Relaxed point defects in NbAlO3 (Cm)

Each is one defect in a periodic cell, named by the atoms that it adds and removes. Nearby atoms may have rearranged, and its site needn't be the most stable one. Unless it was free, the lattice is the bulk crystal's, which may come from another functional.

One interstitial H atom (Al18HNb18O54, charge -1), loosely relaxed in r2SCAN:
91
Lattice="-6.7379 0 7.194 5.0421 8.7136 -0.0108 -5.8674 4.3568 -7.1671" pbc="T T T"
O -4.111 7.38 -5.87
O -1.619 11.734 -5.889
O -4.314 4.352 -5.829
O -1.798 8.703 -5.831
Al -5.876 4.346 -4.575
Al -3.368 8.654 -4.569
O -5.123 5.882 -3.771
O -0.083 11.524 -3.781
O -2.306 4.35 -3.714
O -7.518 4.346 -3.638
O -2.595 7.212 -3.619
O 0.014 8.642 -3.646
O -5.008 8.748 -3.64
O -2.566 10.084 -3.624
Al -8.384 5.806 -3.168
Al -0.892 7.194 -3.172
Al -5.891 7.303 -3.178
Al -0.853 10.099 -3.19
Al -5.882 10.191 -3.165
Al -3.35 11.601 -3.183
Al -3.433 3.056 -3.148
Al -3.432 5.644 -3.144
H -4.209 4.351 -2.626
O -0.83 1.451 -1.387
O -8.389 5.8 -1.38
O 1.692 5.806 -1.39
O -5.865 7.274 -1.386
O -0.837 7.257 -1.375
O -5.876 10.163 -1.377
O -0.823 10.151 -1.395
O -3.349 11.623 -1.392
O -3.314 2.848 -1.319
O -3.312 5.867 -1.314
O 1.666 8.701 -1.256
O -10.928 4.354 -1.232
O -5.896 4.36 -1.236
O -0.851 4.356 -1.229
O -8.412 8.716 -1.24
O -3.365 8.715 -1.236
Nb -6.69 2.9 -0.025
Nb -1.662 2.893 -0.004
Nb -9.265 4.358 -0.012
Nb -4.215 4.358 -0.021
Nb 0.818 4.362 -0.027
Nb -11.737 5.802 0.004
Nb -6.69 5.814 -0.021
Nb -1.653 5.812 0.006
Nb -9.215 7.262 -0.009
Nb -4.179 7.27 0.002
Nb 0.856 7.255 -0.017
Nb -6.751 8.711 -0.018
Nb -1.702 8.719 -0.018
Nb 3.329 8.715 -0.047
Nb -9.222 10.159 0
Nb -4.179 10.168 -0.016
Nb 0.872 10.153 -0.02
Nb -6.7 11.619 -0.006
O -0.787 1.327 1.293
O -8.313 3.005 1.299
O -3.295 3.02 1.337
O -6.002 4.356 1.341
O -8.313 5.709 1.299
O -3.293 5.692 1.343
O 1.753 5.693 1.312
O -5.817 7.381 1.321
O -0.77 7.385 1.339
O 1.552 8.706 1.341
O -5.817 10.043 1.314
O -0.765 10.055 1.317
O -0.967 4.351 1.359
O -3.496 8.733 1.359
Al -7.506 4.352 2.578
Al -2.541 4.368 2.593
Al -0.021 8.731 2.588
Al -5.078 8.757 2.62
O -4.219 1.418 3.547
O -6.716 2.928 3.535
O -6.716 5.77 3.54
O -1.715 5.797 3.545
O 0.808 7.318 3.543
O -1.667 8.754 3.54
O -1.736 2.964 3.557
O -4.166 4.37 3.551
O -4.227 7.327 3.551
O -4.293 10.198 3.565
Al -7.626 1.498 4.011
Al -5.035 2.905 4.018
Al -5.036 5.833 4.017
Al -2.528 7.293 4.005
O -5.045 2.911 5.804
O -2.527 7.267 5.793

One interstitial H atom (Al18HNb18O54, atomic moments summing to 0.9 μB), loosely relaxed in r2SCAN:
91
Lattice="-6.7379 0 7.194 5.0421 8.7136 -0.0108 -5.8674 4.3568 -7.1671" pbc="T T T"
O -4.123 7.365 -5.858
O -1.599 11.733 -5.862
O -4.328 4.349 -5.832
O -1.806 8.707 -5.836
Al -5.875 4.352 -4.668
Al -3.357 8.707 -4.602
O 0.048 8.71 -3.651
O -5.078 2.965 -3.598
O -7.477 4.351 -3.599
O -2.479 4.351 -3.643
O -5.073 5.739 -3.601
O -2.538 7.295 -3.637
O -4.989 8.706 -3.641
O -2.536 10.124 -3.646
Al -3.351 2.898 -3.175
Al -8.406 5.809 -3.174
Al -3.348 5.806 -3.174
Al -5.876 7.263 -3.17
Al -0.833 7.257 -3.178
Al -5.873 10.159 -3.17
Al -0.838 10.152 -3.181
Al -3.362 11.606 -3.185
H -5.962 4.334 -2.281
O -0.836 1.443 -1.397
O -3.353 2.92 -1.388
O -8.401 5.79 -1.385
O -3.347 5.787 -1.386
O 1.687 5.797 -1.394
O -5.884 7.256 -1.382
O -0.829 7.263 -1.39
O -5.87 10.15 -1.381
O -0.842 10.158 -1.392
O -3.358 11.615 -1.395
O -5.911 4.348 -1.309
O -0.847 4.353 -1.256
O 1.663 8.723 -1.258
O -10.935 4.349 -1.244
O -8.414 8.704 -1.238
O -3.374 8.696 -1.241
Nb -4.188 1.468 -0.009
Nb -6.746 2.866 0.011
Nb -1.659 2.903 -0.021
Nb -9.284 4.345 -0.008
Nb -4.223 4.356 -0.001
Nb 0.805 4.355 -0.031
Nb -6.745 5.831 0.01
Nb -1.651 5.802 -0.016
Nb -4.194 7.234 -0.008
Nb -9.225 7.251 -0.007
Nb 0.861 7.261 -0.028
Nb -6.754 8.713 -0.013
Nb -1.71 8.699 -0.022
Nb 3.324 8.716 -0.046
Nb -4.184 10.154 -0.014
Nb -6.706 11.609 -0.022
O -0.77 1.331 1.319
O -3.283 3.02 1.338
O -0.966 4.35 1.347
O -3.28 5.686 1.339
O 1.751 5.688 1.31
O -5.822 7.377 1.339
O -0.766 7.368 1.321
O 1.552 8.716 1.34
O -0.776 10.038 1.327
O -5.819 10.053 1.329
O -8.359 3.01 1.352
O -6.052 4.349 1.36
O -8.359 5.683 1.352
O -3.501 8.7 1.352
Al -7.579 4.35 2.605
Al -2.527 4.354 2.591
Al -5.052 8.703 2.591
Al -0.017 8.708 2.578
O -4.235 1.409 3.542
O -1.707 2.933 3.537
O -4.167 4.35 3.542
O -1.707 5.765 3.546
O -4.234 7.291 3.548
O 0.809 7.293 3.529
O -1.649 8.705 3.532
O -4.239 10.121 3.545
O -6.757 2.933 3.554
O -6.755 5.767 3.556
Al -7.575 1.442 4.009
Al -5.055 2.9 4.007
Al -5.052 5.801 4.011
Al -2.531 7.253 4.001
O -5.049 2.907 5.797
O -2.532 7.264 5.788
Nb -5.88 1.447 7.154
Nb -3.359 5.804 7.158

One interstitial H atom (Al36HNb36O108, charge +1), loosely relaxed in r2SCAN:
181
Lattice="-6.7379 -8.7136 7.194 -6.7379 8.7136 7.194 -8.3885 -8.7136 -7.1618" pbc="T T T"
O -9.158 -7.378 -5.851
Al -8.395 -8.712 -4.666
O -9.993 -8.713 -3.588
O -7.594 -7.326 -3.595
O -10.096 -5.775 -3.629
Al -10.924 -10.171 -3.165
Al -10.924 -7.255 -3.165
Al -8.397 -5.799 -3.171
H -8.443 -8.73 -2.263
O -13.437 -14.513 -1.365
O -13.437 -11.624 -1.363
O -10.908 -10.161 -1.368
O -10.908 -7.266 -1.369
O -13.437 -5.802 -1.363
O -8.401 -5.806 -1.375
O -13.437 -2.914 -1.364
O -8.397 -2.911 -1.373
O -3.354 -2.911 -1.385
O -8.418 -8.715 -1.291
O -13.451 -8.713 -1.227
O -10.933 -4.359 -1.228
O -5.893 -4.358 -1.243
Nb -14.263 -15.971 -0.002
Nb -14.317 -13.07 -0.001
Nb -11.75 -11.617 -0.002
Nb -14.267 -10.166 0.003
Nb -9.239 -10.196 0.008
Nb -11.795 -8.713 -0.007
Nb -14.266 -7.261 0.003
Nb -9.239 -7.233 0.006
Nb -11.751 -5.81 -0.002
Nb -6.703 -5.808 -0.013
Nb -14.316 -4.356 -0.001
Nb -9.271 -4.352 -0.011
Nb -4.232 -4.356 -0.023
Nb -11.745 -2.902 0
Nb -6.703 -2.905 -0.012
Nb -14.263 -1.456 -0.002
Nb -9.227 -1.452 -0.007
Nb -4.182 -1.453 -0.017
O -13.379 -14.41 1.341
O -13.378 -11.733 1.337
O -15.899 -10.05 1.342
O -10.859 -10.051 1.338
O -8.535 -8.714 1.332
O -15.898 -7.376 1.342
O -10.859 -7.375 1.338
O -13.378 -5.693 1.337
O -8.337 -5.692 1.327
O -6.015 -4.357 1.345
O -13.379 -3.016 1.342
O -8.336 -3.019 1.328
O -3.291 -3.02 1.316
O -15.896 -1.334 1.344
O -10.859 -1.336 1.333
O -5.815 -1.337 1.322
O -3.487 0 1.343
O -10.859 1.337 1.333
O -5.815 1.338 1.322
O -16.097 -13.071 1.367
O -13.574 -8.713 1.359
O -16.097 -4.355 1.367
O -11.057 -4.358 1.356
O -13.578 0 1.361
O -8.537 0 1.352
Al -12.613 -13.066 2.604
Al -15.137 -8.713 2.612
Al -10.094 -8.713 2.607
Al -12.613 -4.36 2.605
Al -7.572 -4.353 2.6
Al -10.093 0.001 2.598
Al -5.058 0 2.586
O -9.27 -10.129 3.549
O -9.271 -7.297 3.548
O -6.75 -5.771 3.546
O -9.209 -4.356 3.547
O -4.165 -4.354 3.535
O -6.753 -2.938 3.549
O -4.231 -1.413 3.543
O -11.734 0.001 3.55
O -6.689 0.001 3.542
O -4.231 1.414 3.543
O -6.752 2.939 3.549
O -14.249 -13.069 3.557
O -16.836 -11.656 3.569
O -11.793 -11.653 3.558
O -14.314 -10.129 3.563
O -16.772 -8.713 3.563
O -11.728 -8.713 3.554
O -14.314 -7.297 3.563
O -16.836 -5.77 3.57
O -11.794 -5.773 3.559
O -14.249 -4.356 3.558
O -16.834 -2.937 3.565
O -11.796 -2.941 3.56
O -14.334 -1.384 3.603
O -9.276 -1.414 3.555
O -9.276 1.416 3.555
O -11.796 2.943 3.56
Al -15.134 -11.616 4.028
Al -10.091 -11.617 4.018
Al -17.653 -10.165 4.035
Al -12.613 -10.164 4.025
Al -17.653 -7.261 4.035
Al -12.613 -7.262 4.025
Al -7.569 -7.261 4.01
Al -15.134 -5.81 4.029
Al -10.091 -5.809 4.018
Al -5.048 -5.806 4.006
Al -15.136 -2.914 4.024
Al -10.091 -2.905 4.019
Al -5.052 -2.905 4.007
Al -12.606 -1.453 4.02
Al -7.573 -1.45 4.013
Al -12.606 1.455 4.02
Al -7.573 1.451 4.013
Al -10.091 2.907 4.019
Al -5.051 2.905 4.007
O -17.656 -10.16 5.826
O -12.614 -10.159 5.816
O -17.655 -7.267 5.826
O -12.614 -7.267 5.816
O -7.57 -7.267 5.8
O -15.135 -5.801 5.821
O -10.093 -5.802 5.809
O -15.138 -2.907 5.82
O -10.093 -2.91 5.811
O -12.618 -1.439 5.816
O -7.572 -1.445 5.804
O -12.617 1.439 5.815
O -7.572 1.445 5.804
O -10.093 2.91 5.811
O -10.11 -8.714 5.944
O -7.586 -4.357 5.939
O -7.586 4.357 5.939
O -20.191 -8.713 5.964
O -15.153 -8.713 5.957
O -17.671 -4.355 5.965
O -12.631 -4.356 5.95
O -10.115 0 5.952
Nb -18.531 -8.713 7.186
Nb -13.493 -8.713 7.177
Nb -8.451 -8.713 7.161
Nb -15.964 -7.261 7.187
Nb -10.919 -7.26 7.177
Nb -18.484 -5.811 7.194
Nb -13.441 -5.808 7.182
Nb -8.399 -5.808 7.169
Nb -16.009 -4.36 7.183
Nb -10.971 -4.356 7.17
Nb -13.439 -2.908 7.182
Nb -8.396 -2.905 7.17
Nb -10.922 -1.458 7.178
Nb -13.463 0.001 7.19
Nb -8.447 0.001 7.166
Nb -10.921 1.459 7.178
Nb -8.396 2.906 7.17
Nb -8.398 5.808 7.169
O -15.074 -5.694 8.522
O -10.029 -5.693 8.509
O -17.795 -4.356 8.55
O -12.752 -4.357 8.54
O -15.074 -3.021 8.522
O -10.031 -3.018 8.508
O -12.549 -1.339 8.522
O -10.235 0 8.534
O -12.549 1.339 8.522
O -10.031 3.019 8.508
Al -14.31 -4.359 9.794
Al -9.27 -4.355 9.776
Al -11.783 0.001 9.796
Al -9.27 4.356 9.776
O -15.947 -4.356 10.741
O -10.903 -4.359 10.73
O -13.488 -2.941 10.74
O -10.967 -1.417 10.738
O -13.425 0.001 10.733
O -10.967 1.418 10.738
Al -11.786 -2.907 11.2
Al -14.307 -1.452 11.204
O -14.308 -1.445 12.995
